Relaxed structures from a DFT study of these cases:
- MoCl5 adsorbed on a full inhibitor layer of butylamine (bound by BuNH2 → C4H10N* + ½ H2; 5.9 per nm²) on bare Mo(110)
- the reaction [C4H10N]* + MoCl5 → Cl* + [C4H10N]MoCl4 at a full inhibitor layer of butylamine (bound by BuNH2 → C4H10N* + ½ H2; 5.9 per nm²) on bare Mo(110)
- the reaction MoCl5 → MoCl5* (between the inhibitors) at a full inhibitor layer of butylamine (bound by BuNH2 → C4H10N* + ½ H2; 5.9 per nm²) on bare Mo(110)
- MoCl5 adsorbed on a full inhibitor layer of butylamine (bound by BuNH2 → C4H10N* + ½ H2; 5.9 per nm²), less one molecule per cell, on bare Mo(110)
- the reaction [C4H10N]* + MoCl5 → Cl* + [C4H10N]MoCl4* at a full inhibitor layer of butylamine (bound by BuNH2 → C4H10N* + ½ H2; 5.9 per nm²), less one molecule per cell, on bare Mo(110)
- the reaction MoCl5 → MoCl4* + Cl* at a full inhibitor layer of butylamine (bound by BuNH2 → C4H10N* + ½ H2; 5.9 per nm²), less one molecule per cell, on bare Mo(110)
- the reaction MoCl5 → MoCl5* (between the inhibitors) at a full inhibitor layer of butylamine (bound by BuNH2 → C4H10N* + ½ H2; 5.9 per nm²), less one molecule per cell, on bare Mo(110)

They can include metastable forms and reference structures, such as a clean host or a free molecule. Learned potentials proposed many of the starting structures, and made any amorphous part.

A slab (C36Cl5H90Mo89N9, net moment 0.9 μB), relaxed in r2SCAN+rVV10 with the first 44 atoms held:
229
Lattice="12.9631 0 0 -6.1003 11.8623 0 0 0 32.5" pbc="T T F"
Mo 6.482 0 6
Mo 9.15 0.539 6
Mo 11.819 1.078 6
Mo 1.525 1.618 6
Mo 4.194 2.157 6
Mo 6.863 2.696 6
Mo 9.532 3.235 6
Mo -0.762 3.774 6
Mo 1.906 4.314 6
Mo 4.575 4.853 6
Mo 7.244 5.392 6
Mo -3.05 5.931 6
Mo -0.381 6.47 6
Mo 2.288 7.01 6
Mo 4.957 7.549 6
Mo 7.625 8.088 6
Mo -2.669 8.627 6
Mo 0 9.166 6
Mo 2.669 9.706 6
Mo 5.338 10.245 6
Mo -4.957 10.784 6
Mo -2.288 11.323 6
Mo 0 0 8.223
Mo 2.669 0.539 8.223
Mo 5.338 1.078 8.223
Mo 8.007 1.618 8.223
Mo 10.676 2.157 8.223
Mo 0.381 2.696 8.223
Mo 3.05 3.235 8.223
Mo 5.719 3.774 8.223
Mo 8.388 4.314 8.223
Mo -1.906 4.853 8.223
Mo 0.763 5.392 8.223
Mo 3.431 5.931 8.223
Mo 6.1 6.47 8.223
Mo 8.769 7.01 8.223
Mo -1.525 7.549 8.223
Mo 1.144 8.088 8.223
Mo 3.813 8.627 8.223
Mo 6.482 9.166 8.223
Mo -3.813 9.706 8.223
Mo -1.144 10.245 8.223
Mo 1.525 10.784 8.223
Mo 4.194 11.323 8.223
Mo 9.156 0.529 10.424
Mo 11.833 1.098 10.445
Mo 4.19 2.172 10.401
Mo 6.872 2.709 10.437
Mo 9.549 3.275 10.445
Mo 1.908 4.329 10.429
Mo -2.285 11.327 10.431
Mo 0.387 11.828 10.388
Mo 1.512 1.608 10.492
Mo -0.741 3.817 10.46
Mo 4.587 4.865 10.497
Mo 7.24 5.416 10.466
Mo 9.895 5.922 10.461
Mo -0.403 6.459 10.478
Mo 2.286 7.007 10.462
Mo 4.941 7.534 10.477
Mo 7.595 8.051 10.469
Mo -2.672 8.614 10.47
Mo -0.013 9.165 10.475
Mo 2.673 9.702 10.474
Mo 5.357 10.245 10.469
Mo -4.971 10.764 10.464
Mo 5.364 1.056 12.496
Mo 8.037 1.639 12.484
Mo 10.684 2.17 12.484
Mo -3.855 9.685 12.501
Mo 2.733 0.489 12.597
Mo 0.419 2.661 12.613
Mo 8.484 4.256 12.609
Mo 0.783 5.413 12.628
Mo 3.466 5.885 12.63
Mo -1.598 7.534 12.64
Mo 1.21 8.035 12.639
Mo 3.758 8.697 12.617
Mo 1.537 10.841 12.648
Mo 4.142 11.415 12.63
Mo 3.071 3.232 12.671
Mo 5.781 3.677 12.697
Mo 8.746 7.038 12.702
Mo 6.391 9.207 12.656
Mo -1.133 10.188 12.669
Mo 12.866 0.02 12.813
Mo -1.836 4.848 12.824
Mo 6.109 6.492 12.809
N 9.785 3.93 14.342
N -1.333 8.813 14.349
N 0.157 1.508 14.388
N -0.313 4.998 14.44
N 4.596 6.515 14.392
N 6.702 10.399 14.415
N 2.856 11.272 14.357
H 9.824 2.907 14.475
N 7.574 6.645 14.469
N 2.261 8.235 14.48
H 4.564 7.506 14.646
Cl -0.215 11.629 14.568
H 1.103 1.325 14.701
H 2.546 7.284 14.695
H -0.391 8.84 14.729
Mo 4.382 1.784 14.792
H -0.199 4.073 14.847
H 7.549 5.69 14.817
H -5.318 10.408 14.798
H 8.119 1.285 14.907
H 3.039 10.421 14.879
Cl 2.59 3.32 15.037
Cl -3.352 11.844 15.034
Cl 6.239 3.353 15.118
H -0.294 6.927 15.188
H -3.19 9.27 15.215
C 8.801 0.516 15.321
H 4.342 4.718 15.353
H 7.927 8.469 15.427
H 9.764 1.019 15.471
H -1.239 2.629 15.479
C -2.232 8.832 15.516
H 5 11.076 15.452
C -0.589 1.767 15.631
H 9.58 5.52 15.646
C 4.204 5.757 15.586
C -0.524 5.932 15.555
H 5.283 9.362 15.595
H 1.343 9.762 15.613
C 5.793 10.335 15.575
C 9.437 4.444 15.679
H 3.12 5.878 15.741
C 7.445 7.522 15.658
C 1.694 8.739 15.741
H 8.367 4.268 15.845
H -1.587 5.953 15.81
H 6.388 7.743 15.827
H -2.455 7.801 15.813
H 11.711 0.933 15.876
H 0.807 8.145 15.989
H -1.483 10.625 16.48
H 0.935 2.914 16.626
H 1.179 11.513 16.599
C 8.28 0.074 16.686
C -1.66 9.577 16.718
H 1.148 1.222 16.77
C 0.377 1.999 16.796
H 10.142 2.746 16.788
C 0.25 5.647 16.839
H 1.277 6.023 16.768
H 3.486 9.261 16.829
C 10.147 3.832 16.88
H -1.769 4.131 16.899
H 5.903 5.617 16.878
C 4.878 5.983 16.925
H 9.113 6.955 16.911
C 6.518 10.547 16.894
H 7.001 11.522 16.893
H 0.342 4.569 16.988
H 7.737 5.889 17.02
C 8.021 6.939 16.951
H 2.977 7.6 17.011
C 2.606 8.625 16.953
H -0.685 9.149 16.967
H 7.327 9.821 16.961
H 2.836 11.138 17.043
Cl 4.564 1.523 17.243
H 4.919 7.043 17.191
H 7.651 2.015 17.34
H 3.95 4.181 17.639
C 8.239 1.177 17.728
H -3.489 10.033 17.729
H 9.254 1.537 17.9
H -0.584 7.316 17.927
C -2.551 9.509 17.946
C 4.121 5.201 17.997
H 4.79 11.154 18.01
H 8.397 3.941 18.112
H 3.13 5.648 18.138
H -1.469 5.836 18.107
C -0.453 6.238 18.059
H 5.118 9.438 18.076
C 5.601 10.419 18.102
C -0.196 2.066 18.199
C 9.45 4.238 18.178
H 9.445 5.324 18.235
C 7.575 7.641 18.23
H 6.486 7.714 18.246
H -2.808 8.466 18.155
H 7.949 8.66 18.226
H 1.432 9.937 18.213
H -0.793 2.969 18.313
H 1.035 8.251 18.341
C 1.875 8.94 18.255
H 12.085 1.23 18.385
H 6.629 0.356 18.919
H 1.6 2.933 19.043
H -1.676 11.183 18.998
C 7.65 0.716 19.053
H 1.558 1.187 19.14
C 0.936 2.082 19.221
H 5.796 4.59 19.217
C -1.902 10.13 19.176
C 4.856 5.138 19.327
C 0.263 5.947 19.37
H 1.283 6.338 19.37
H -0.966 9.619 19.422
H 10.111 2.622 19.497
C 10.035 3.71 19.482
H 0.332 4.87 19.544
C 8.046 6.982 19.521
H 3.271 7.857 19.519
C 2.742 8.814 19.501
C 6.29 10.595 19.451
H 6.856 11.524 19.496
H 2.148 11.775 19.493
H 7.697 5.952 19.603
H 9.137 6.973 19.596
H 3.49 9.606 19.553
H -1.933 4.115 19.673
H 5.092 6.136 19.708
H 6.983 9.78 19.656
H 7.619 1.538 19.772
H -2.557 10.063 20.047
H 4.262 4.621 20.083
H 0.56 2.15 20.244
H -0.263 6.39 20.218
H 9.399 4.008 20.319
H 5.559 10.614 20.263
H 7.665 7.53 20.386
H 2.135 8.875 20.406

A slab (C36Cl5H90Mo89N9, net moment 1.1 μB), relaxed in r2SCAN+rVV10 with the first 44 atoms held:
229
Lattice="12.9631 0 0 -6.1003 11.8623 0 0 0 32.5" pbc="T T F"
Mo 6.482 0 6
Mo 9.15 0.539 6
Mo 11.819 1.078 6
Mo 1.525 1.618 6
Mo 4.194 2.157 6
Mo 6.863 2.696 6
Mo 9.532 3.235 6
Mo -0.762 3.774 6
Mo 1.906 4.314 6
Mo 4.575 4.853 6
Mo 7.244 5.392 6
Mo -3.05 5.931 6
Mo -0.381 6.47 6
Mo 2.288 7.01 6
Mo 4.957 7.549 6
Mo 7.625 8.088 6
Mo -2.669 8.627 6
Mo 0 9.166 6
Mo 2.669 9.706 6
Mo 5.338 10.245 6
Mo -4.957 10.784 6
Mo -2.288 11.323 6
Mo 0 0 8.223
Mo 2.669 0.539 8.223
Mo 5.338 1.078 8.223
Mo 8.007 1.618 8.223
Mo 10.676 2.157 8.223
Mo 0.381 2.696 8.223
Mo 3.05 3.235 8.223
Mo 5.719 3.774 8.223
Mo 8.388 4.314 8.223
Mo -1.906 4.853 8.223
Mo 0.763 5.392 8.223
Mo 3.431 5.931 8.223
Mo 6.1 6.47 8.223
Mo 8.769 7.01 8.223
Mo -1.525 7.549 8.223
Mo 1.144 8.088 8.223
Mo 3.813 8.627 8.223
Mo 6.482 9.166 8.223
Mo -3.813 9.706 8.223
Mo -1.144 10.245 8.223
Mo 1.525 10.784 8.223
Mo 4.194 11.323 8.223
Mo 9.15 0.547 10.425
Mo 4.164 2.147 10.41
Mo 9.568 3.247 10.443
Mo -0.753 3.793 10.449
Mo 1.906 4.31 10.445
Mo 0.002 9.176 10.406
Mo 11.822 1.072 10.461
Mo 1.514 1.61 10.46
Mo 6.873 2.697 10.457
Mo 4.58 4.863 10.468
Mo 7.259 5.41 10.461
Mo 9.91 5.901 10.463
Mo -0.384 6.449 10.469
Mo 2.299 7.01 10.451
Mo 4.972 7.568 10.467
Mo 7.616 8.088 10.468
Mo -2.663 8.632 10.47
Mo 2.679 9.719 10.45
Mo 5.349 10.261 10.468
Mo -4.971 10.758 10.466
Mo -2.316 11.305 10.467
Mo 0.36 11.859 10.459
Mo 2.673 0.533 12.542
Mo 10.685 2.211 12.491
Mo 5.624 3.661 12.481
Mo -1.409 7.659 12.49
Mo 1.533 10.8 12.477
Mo 5.354 1.011 12.633
Mo 7.964 1.629 12.649
Mo 0.44 2.655 12.588
Mo 0.809 5.433 12.625
Mo 3.4 5.87 12.621
Mo 1.19 8.088 12.634
Mo 3.772 8.721 12.59
Mo 4.202 11.375 12.646
Mo 12.883 0.038 12.682
Mo 3.044 3.225 12.672
Mo 8.493 4.208 12.679
Mo 8.756 7.053 12.661
Mo 6.428 9.13 12.703
Mo -3.857 9.75 12.732
Mo 6.077 6.486 12.766
Mo -1.116 10.229 12.83
Mo -1.833 4.845 12.965
N 1.844 2.45 14.332
Cl 6.795 4.683 14.278
N 2.44 8.672 14.347
N 11.489 0.017 14.395
N 6.642 1.186 14.362
N 4.461 6.395 14.366
H 1.841 1.43 14.485
N 9.778 3.921 14.463
N -0.197 5.04 14.467
Cl -2.49 6.827 14.455
H 9.869 2.903 14.57
H 6.862 0.243 14.681
H 4.512 7.346 14.72
N -0.835 10.016 14.823
H 5.464 10.972 14.846
H -0.136 4.113 14.873
H 2.53 7.826 14.908
N -3.824 9.753 14.892
H 3.018 10.649 14.865
Mo 8.18 7.907 15.034
H -0.368 9.138 15.033
H 11.624 1.956 15.228
H -0.057 7.007 15.211
Cl 6.095 9.055 15.18
H -2.847 9.59 15.15
H 5.949 2.929 15.317
H 3.429 4.828 15.315
C 2.39 9.831 15.269
H 1.37 10.229 15.322
H -5.341 11.084 15.392
H -3.721 11.741 15.418
C 11.234 0.965 15.5
C 0.233 5.994 15.514
H 1.334 6.005 15.53
H 10.147 1.065 15.645
C 6.158 1.896 15.561
C 4.236 5.529 15.55
C 1.678 2.977 15.7
H 1.712 4.064 15.658
C -4.324 10.868 15.712
C 9.374 4.358 15.826
H 5.114 4.925 15.779
H 5.188 1.481 15.854
H 9.449 5.433 15.908
H 8.316 4.141 15.972
H 0.672 2.7 16.055
C -0.929 10.797 16.052
H -1.873 11.349 16.07
H -0.157 11.562 16.058
H 8.09 2.186 16.426
H 2.924 1.449 16.602
H 3.901 9.143 16.623
H -0.002 0.477 16.667
C 7.112 1.809 16.731
H 3.607 3.058 16.684
Cl 7.058 6.489 16.657
H 2.911 6.767 16.711
C 2.868 9.495 16.673
C 11.878 0.463 16.797
C 2.668 2.501 16.76
H -1.775 3.756 16.799
C 3.917 6.351 16.786
H 4.613 7.19 16.81
C -0.267 5.722 16.924
H 5.497 11.273 16.901
H 7.271 0.76 16.992
C 10.115 3.727 16.981
H -1.342 5.896 16.965
H 9.843 2.676 17.053
Cl -3.199 7.776 17.101
H 2.276 8.657 17.054
H -0.085 4.673 17.183
C -4.207 10.734 17.238
H 0.287 9.601 17.325
C -0.724 10.021 17.341
H 3.309 11.512 17.276
H -1.413 9.179 17.404
H -3.224 10.324 17.454
H 0.378 7.645 17.594
H 7.599 8.931 17.609
H -4.203 11.754 17.643
C 2.781 10.638 17.668
H 6.684 3.641 17.761
H 1.74 10.944 17.791
C 6.595 2.565 17.948
C 0.43 6.612 17.944
H -1.113 2.241 17.987
H 1.489 6.347 17.985
C 7.742 9.919 18.038
H 6.769 10.404 18.028
C 11.544 1.201 18.087
H 5.524 2.362 18.061
C 2.037 2.667 18.141
H 5.013 5.041 18.071
C 4.066 5.589 18.093
H 10.461 1.22 18.234
H 1.135 2.051 18.17
H 3.275 4.844 18.184
H 9.986 5.508 18.168
H 1.683 3.698 18.258
C 9.768 4.446 18.287
H 8.685 4.407 18.434
H -0.231 11.797 18.456
C -0.87 10.916 18.565
H -1.894 11.298 18.607
H 4.375 9.895 18.936
C 3.342 10.24 19.024
H 8.4 2.232 19.094
H 3.307 1.276 19.215
C 7.32 2.19 19.234
H 0.311 0.574 19.259
C 12.189 0.637 19.347
C 2.937 2.299 19.311
C -0.155 6.53 19.345
C 4.049 6.509 19.306
H -1.222 6.767 19.339
H 4.873 7.224 19.252
H 3.804 2.959 19.373
H -1.404 3.916 19.4
H 3.116 7.076 19.363
H 7.072 1.174 19.549
C 10.476 3.926 19.532
H -3.836 9.145 19.497
H 2.765 9.417 19.453
C -4.745 9.75 19.475
H 5.728 11.5 19.588
H 3.316 11.071 19.732
H 10.175 2.912 19.798
H -0.034 5.531 19.766
H 0.478 9.828 19.87
C -0.55 10.2 19.867
H -4.523 10.713 19.947
H 0.343 7.232 20.018
H -1.211 9.342 20.009
H 7.067 2.865 20.054
H 7.467 9.245 20.085
H 11.965 1.284 20.198
H 4.15 5.946 20.236
H 2.395 2.37 20.256
H 10.257 4.569 20.387
H -0.668 10.861 20.728

A slab (C32ClH80Mo88N8), relaxed in r2SCAN+rVV10 with the first 44 atoms held:
209
Lattice="12.9631 0 0 -6.1003 11.8623 0 0 0 32.5" pbc="T T F"
Mo 6.482 0 6
Mo 9.15 0.539 6
Mo 11.819 1.078 6
Mo 1.525 1.618 6
Mo 4.194 2.157 6
Mo 6.863 2.696 6
Mo 9.532 3.235 6
Mo -0.762 3.774 6
Mo 1.906 4.314 6
Mo 4.575 4.853 6
Mo 7.244 5.392 6
Mo -3.05 5.931 6
Mo -0.381 6.47 6
Mo 2.288 7.01 6
Mo 4.957 7.549 6
Mo 7.625 8.088 6
Mo -2.669 8.627 6
Mo 0 9.166 6
Mo 2.669 9.706 6
Mo 5.338 10.245 6
Mo -4.957 10.784 6
Mo -2.288 11.323 6
Mo 0 0 8.223
Mo 2.669 0.539 8.223
Mo 5.338 1.078 8.223
Mo 8.007 1.618 8.223
Mo 10.676 2.157 8.223
Mo 0.381 2.696 8.223
Mo 3.05 3.235 8.223
Mo 5.719 3.774 8.223
Mo 8.388 4.314 8.223
Mo -1.906 4.853 8.223
Mo 0.763 5.392 8.223
Mo 3.431 5.931 8.223
Mo 6.1 6.47 8.223
Mo 8.769 7.01 8.223
Mo -1.525 7.549 8.223
Mo 1.144 8.088 8.223
Mo 3.813 8.627 8.223
Mo 6.482 9.166 8.223
Mo -3.813 9.706 8.223
Mo -1.144 10.245 8.223
Mo 1.525 10.784 8.223
Mo 4.194 11.323 8.223
Mo 9.149 0.552 10.429
Mo 4.188 2.162 10.428
Mo 1.904 4.301 10.449
Mo 7.24 5.401 10.446
Mo 4.933 7.539 10.442
Mo -2.655 8.632 10.45
Mo 0.003 9.169 10.419
Mo -4.958 10.777 10.428
Mo 6.488 0.007 10.463
Mo 11.813 1.075 10.461
Mo 1.524 1.613 10.465
Mo 6.871 2.708 10.493
Mo 9.538 3.237 10.476
Mo -0.766 3.792 10.471
Mo 4.579 4.852 10.475
Mo 9.879 5.899 10.491
Mo -0.392 6.459 10.465
Mo 2.286 7.002 10.458
Mo 7.611 8.079 10.471
Mo 2.666 9.717 10.453
Mo 5.349 10.25 10.453
Mo -2.29 11.32 10.467
Mo 2.685 0.515 12.506
Mo 10.67 2.18 12.53
Mo 5.675 3.723 12.533
Mo -1.502 7.546 12.508
Mo 6.49 9.131 12.525
Mo 1.528 10.783 12.507
Mo 5.36 1.036 12.648
Mo 0.437 2.597 12.612
Mo 0.766 5.439 12.621
Mo 3.419 5.832 12.634
Mo 8.832 7.067 12.57
Mo 1.169 8.089 12.642
Mo 3.777 8.709 12.582
Mo 4.232 11.315 12.641
Mo 7.963 1.608 12.687
Mo 3.033 3.227 12.699
Mo 6.015 6.477 12.731
Mo -3.791 9.674 12.665
Mo -1.16 10.248 12.654
Mo 6.844 11.841 12.667
Mo 8.437 4.275 12.771
Mo -1.856 4.845 12.831
N 2.467 8.49 14.337
N 6.647 1.151 14.395
N 1.78 2.57 14.381
N 9.862 3.825 14.411
N -0.424 5.368 14.436
N 4.582 6.303 14.394
N -2.478 9.916 14.383
N 5.548 11.38 14.369
H 9.839 2.794 14.523
Cl 7.728 6.083 14.49
H 1.835 1.574 14.617
H 6.708 0.194 14.743
H 4.515 7.274 14.7
H 5.601 10.411 14.69
H 2.555 7.575 14.78
H -2.441 8.977 14.783
H -0.363 7.438 14.863
H -0.341 4.51 14.973
H 2.418 10.484 14.998
H 3.655 0.007 15.137
H 11.722 1.392 15.287
H 6.735 3.034 15.318
C -0.077 6.479 15.34
H 4.855 4.461 15.359
H 1.019 6.524 15.432
C 2.27 9.468 15.41
H 1.748 4.324 15.519
C -2.64 10.849 15.503
C 11.534 0.348 15.569
C 6.451 2.004 15.574
C 4.571 5.49 15.616
C 1.583 3.252 15.665
C 9.707 4.328 15.794
H 9.98 5.384 15.793
H 1.238 9.417 15.789
H 5.386 2.028 15.85
H -3.678 10.825 15.867
H 10.504 0.302 15.959
H 0.536 3.122 15.992
H 3.536 5.427 15.991
H 8.648 4.28 16.082
H 4.265 9.402 16.208
H 0.567 0.08 16.315
H -0.667 10.549 16.294
H 8.331 1.54 16.495
H 3.514 2.91 16.561
H 6.481 5.716 16.623
C 3.238 9.239 16.562
H -1.405 3.623 16.671
C 5.446 6.038 16.749
H 5.462 7.135 16.696
C -1.703 10.528 16.657
C 6.402 11.776 16.661
C 7.265 1.506 16.757
C 2.458 2.732 16.796
C -0.622 6.428 16.761
H -1.683 6.7 16.777
H 6.307 10.691 16.812
H 7.029 0.446 16.923
H 2.335 1.643 16.871
H 10.205 2.537 16.888
C 10.483 3.597 16.877
H 3.181 8.179 16.85
H -1.895 9.495 16.983
H -0.546 5.402 17.135
H 0.1 8.373 17.347
H 4.5 0.623 17.53
H 3.081 11.154 17.534
H 1.219 7.061 17.663
C 0.158 7.339 17.703
H -0.557 1.709 17.825
C 2.962 10.095 17.789
C -1.87 11.47 17.839
H 7.214 3.343 17.869
C 12.264 0.636 17.978
C 7.012 2.279 18.042
H 2.216 4.462 18.049
C 2.088 3.376 18.128
H 4.855 4.513 18.127
C 4.964 5.601 18.124
H 1.912 9.97 18.082
H -2.931 11.509 18.111
C 10.184 4.222 18.242
H -2.646 5.305 18.174
H 11.215 0.509 18.272
H 5.948 2.215 18.297
H 1.021 3.211 18.311
H 3.961 6.007 18.309
H 9.126 4.069 18.473
H 4.917 9.817 18.679
H 1.257 0.275 18.822
H 0.006 10.966 18.799
H 8.911 1.764 18.948
C 3.865 9.734 18.96
C 0.208 0.155 19.099
H 6.904 5.601 19.088
C -0.333 7.261 19.141
C -1.053 11.059 19.054
C 7.849 1.764 19.205
H 3.954 3.002 19.184
H -0.866 3.863 19.201
C 5.907 6.024 19.24
H -1.394 7.515 19.21
C 2.881 2.846 19.316
H 6.015 7.111 19.27
H 3.692 8.702 19.278
H 6.909 10.958 19.314
H 2.722 1.775 19.448
C 11.034 3.688 19.386
H -1.382 10.09 19.437
H 7.575 0.737 19.457
H 10.9 2.614 19.525
H -0.21 6.251 19.541
H 0.216 7.947 19.79
H 3.696 10.384 19.821
H -1.138 11.787 19.863
H 0.042 0.715 20.022
H 7.722 2.374 20.102
H 2.587 3.343 20.243
H 5.549 5.697 20.219
H 10.778 4.18 20.327

A molecule (C4Cl4H10MoN, net moment 1 μB), relaxed in r2SCAN+rVV10:
20
C4Cl4H10MoN
C 0.064 -0.842 2.777
C -0.301 -0.411 1.364
C 0.327 0.925 0.99
C -0.059 1.412 -0.405
N 0.482 0.544 -1.446
H -0.274 -0.108 3.513
H -0.392 -1.8 3.03
H 1.145 -0.948 2.889
H 0.018 -1.177 0.652
H -1.389 -0.336 1.262
H 1.419 0.861 1.068
H 0.014 1.696 1.702
H -1.14 1.458 -0.51
H 0.345 2.416 -0.578
H 1.5 0.561 -1.461
Mo -0.238 -0.626 -2.732
Cl -0.647 0.401 -4.704
Cl -0.436 -2.774 -2.02
Cl 1.961 -1.056 -3.378
Cl -2.399 -0.195 -2.013

A slab (C32Cl5H80Mo89N8, net moment 1.9 μB), relaxed in r2SCAN+rVV10 with the first 44 atoms held:
214
Lattice="12.9631 0 0 -6.1003 11.8623 0 0 0 30" pbc="T T F"
Mo 6.482 0 6
Mo 9.15 0.539 6
Mo 11.819 1.078 6
Mo 1.525 1.618 6
Mo 4.194 2.157 6
Mo 6.863 2.696 6
Mo 9.532 3.235 6
Mo -0.762 3.774 6
Mo 1.906 4.314 6
Mo 4.575 4.853 6
Mo 7.244 5.392 6
Mo -3.05 5.931 6
Mo -0.381 6.47 6
Mo 2.288 7.01 6
Mo 4.957 7.549 6
Mo 7.625 8.088 6
Mo -2.669 8.627 6
Mo 0 9.166 6
Mo 2.669 9.706 6
Mo 5.338 10.245 6
Mo -4.957 10.784 6
Mo -2.288 11.323 6
Mo 0 0 8.223
Mo 2.669 0.539 8.223
Mo 5.338 1.078 8.223
Mo 8.007 1.618 8.223
Mo 10.676 2.157 8.223
Mo 0.381 2.696 8.223
Mo 3.05 3.235 8.223
Mo 5.719 3.774 8.223
Mo 8.388 4.314 8.223
Mo -1.906 4.853 8.223
Mo 0.763 5.392 8.223
Mo 3.431 5.931 8.223
Mo 6.1 6.47 8.223
Mo 8.769 7.01 8.223
Mo -1.525 7.549 8.223
Mo 1.144 8.088 8.223
Mo 3.813 8.627 8.223
Mo 6.482 9.166 8.223
Mo -3.813 9.706 8.223
Mo -1.144 10.245 8.223
Mo 1.525 10.784 8.223
Mo 4.194 11.323 8.223
Mo 9.149 0.54 10.429
Mo 4.183 2.154 10.418
Mo 1.919 4.321 10.425
Mo 7.255 5.412 10.44
Mo -0.003 9.169 10.432
Mo -4.955 10.782 10.429
Mo 6.486 0.007 10.467
Mo 11.808 1.071 10.467
Mo 1.521 1.6 10.455
Mo 6.857 2.703 10.472
Mo 9.542 3.247 10.482
Mo -0.733 3.789 10.479
Mo 4.591 4.873 10.464
Mo 9.908 5.908 10.452
Mo -0.393 6.452 10.481
Mo 2.281 7.003 10.468
Mo 4.939 7.536 10.468
Mo 7.615 8.072 10.475
Mo -2.663 8.619 10.468
Mo 2.664 9.711 10.467
Mo 5.355 10.251 10.468
Mo -2.296 11.323 10.47
Mo 2.673 0.562 12.544
Mo 10.673 2.148 12.512
Mo 0.418 2.683 12.548
Mo 3.077 3.23 12.544
Mo 5.759 3.78 12.539
Mo -1.539 7.523 12.52
Mo 6.484 9.158 12.532
Mo 1.526 10.783 12.519
Mo 8.42 4.267 12.633
Mo 3.428 5.847 12.62
Mo 8.742 7.054 12.644
Mo 3.778 8.714 12.606
Mo -3.777 9.704 12.645
Mo -1.159 10.269 12.649
Mo 12.943 0.019 12.678
Mo 5.348 1.065 12.659
Mo 7.976 1.601 12.674
Mo 0.777 5.42 12.682
Mo 1.155 8.078 12.654
Mo 4.242 11.309 12.668
Mo -1.894 4.853 12.847
Mo 6.092 6.455 12.788
N 2.448 8.49 14.341
N 6.645 1.189 14.379
N 9.65 4.164 14.414
N 4.588 6.198 14.378
N 7.459 7.015 14.386
N -2.477 9.93 14.359
N 5.512 11.67 14.404
N -0.438 5.323 14.458
H 9.683 3.166 14.64
H 6.697 0.238 14.748
H 1.148 0.935 14.841
H 11.139 1.804 14.844
H 4.503 7.121 14.803
H 2.519 7.591 14.82
H -2.392 9 14.771
H 7.406 9.088 14.793
H 0.472 2.573 14.925
H 7.512 6.167 14.947
H -0.327 7.376 14.912
H 2.36 10.519 14.892
H 5.647 10.803 14.922
H -0.342 4.462 14.992
H 3.668 0.033 15.109
H 4.823 4.244 15.118
H 6.778 3.093 15.251
C 7.229 8.122 15.325
C 11.377 0.871 15.393
C -0.487 6.416 15.446
C 2.302 9.521 15.376
C 4.459 5.218 15.475
H 9.638 5.91 15.549
C -2.591 10.871 15.487
C 0.799 1.709 15.553
C 6.519 2.069 15.555
C 9.435 4.847 15.696
H 3.393 5.064 15.699
H 6.184 8.125 15.666
H 2.797 2.501 15.789
H 5.475 2.087 15.903
H -1.483 6.482 15.903
H 1.315 9.448 15.85
H -3.606 10.837 15.908
H 10.493 0.623 15.995
H 8.373 4.765 15.983
H 4.359 9.658 15.977
H 1.556 6.358 16.146
H -0.567 10.625 16.141
H -3.781 8.173 16.233
C -0.404 1.172 16.302
H 8.459 1.594 16.323
C 1.966 2.156 16.414
C 3.389 9.429 16.439
C 8.137 8.051 16.545
H -1.642 4.3 16.591
C 0.543 6.279 16.563
C -1.577 10.53 16.566
C 7.42 1.598 16.682
H 6.245 5.455 16.68
H -0.117 0.261 16.839
C 10.257 4.295 16.85
C 5.163 5.63 16.76
H 3.452 8.384 16.774
H -1.695 9.463 16.809
H 7.169 0.552 16.905
H 5.041 6.714 16.899
H 2.323 1.332 17.035
H 9.99 3.243 17.017
H 0.479 5.269 16.991
H 8.059 7.037 16.956
H -0.715 1.884 17.075
H 1.681 2.96 17.096
H 0.34 8.312 17.244
H -5.066 10.066 17.295
H 2.971 11.349 17.307
C 3.145 10.323 17.645
H 4.62 0.529 17.653
H 7.544 3.461 17.745
C 0.34 7.305 17.674
C 7.796 9.034 17.654
H 4.687 3.841 17.873
H -2.745 6.151 17.93
H 6.743 8.91 17.928
C -1.684 11.333 17.853
C 7.303 2.413 17.96
C 4.603 4.927 17.988
H 3.529 5.127 18.061
C 10.042 5.088 18.136
H -0.659 7.166 18.104
H 2.22 10.002 18.136
H 5.214 10.68 18.195
H -2.711 11.288 18.234
H 6.263 2.404 18.3
H 8.989 5.015 18.434
H 2.391 7.355 18.39
H -3.232 8.896 18.625
C 4.29 10.306 18.645
H 0.305 10.855 18.566
H 9.242 1.834 18.76
C 1.38 7.213 18.782
C -4.293 8.823 18.882
C -0.73 10.808 18.917
H -0.964 4.739 19.013
H 4.482 9.292 19.007
C 8.195 1.885 19.074
H -0.952 9.764 19.153
C -2.019 4.629 19.27
H 6.354 5.114 19.261
C 5.291 5.374 19.268
H 1.354 6.237 19.269
H 8.504 7.829 19.306
H 7.889 0.879 19.37
H 5.218 6.459 19.389
Cl 0.651 0.465 19.489
H 10.786 3.575 19.506
H 1.209 7.974 19.545
H 4.074 10.931 19.512
Cl 1.482 3.621 19.734
H -4.492 9.563 19.657
H -0.809 11.378 19.84
H 8.143 2.517 19.961
H 4.838 4.906 20.141
Cl 4.296 2.071 20.236
H -2.199 5.202 20.181
Mo 2.15 1.571 20.818
Cl -3.228 11.362 21.669
Cl 1.418 2.312 22.795
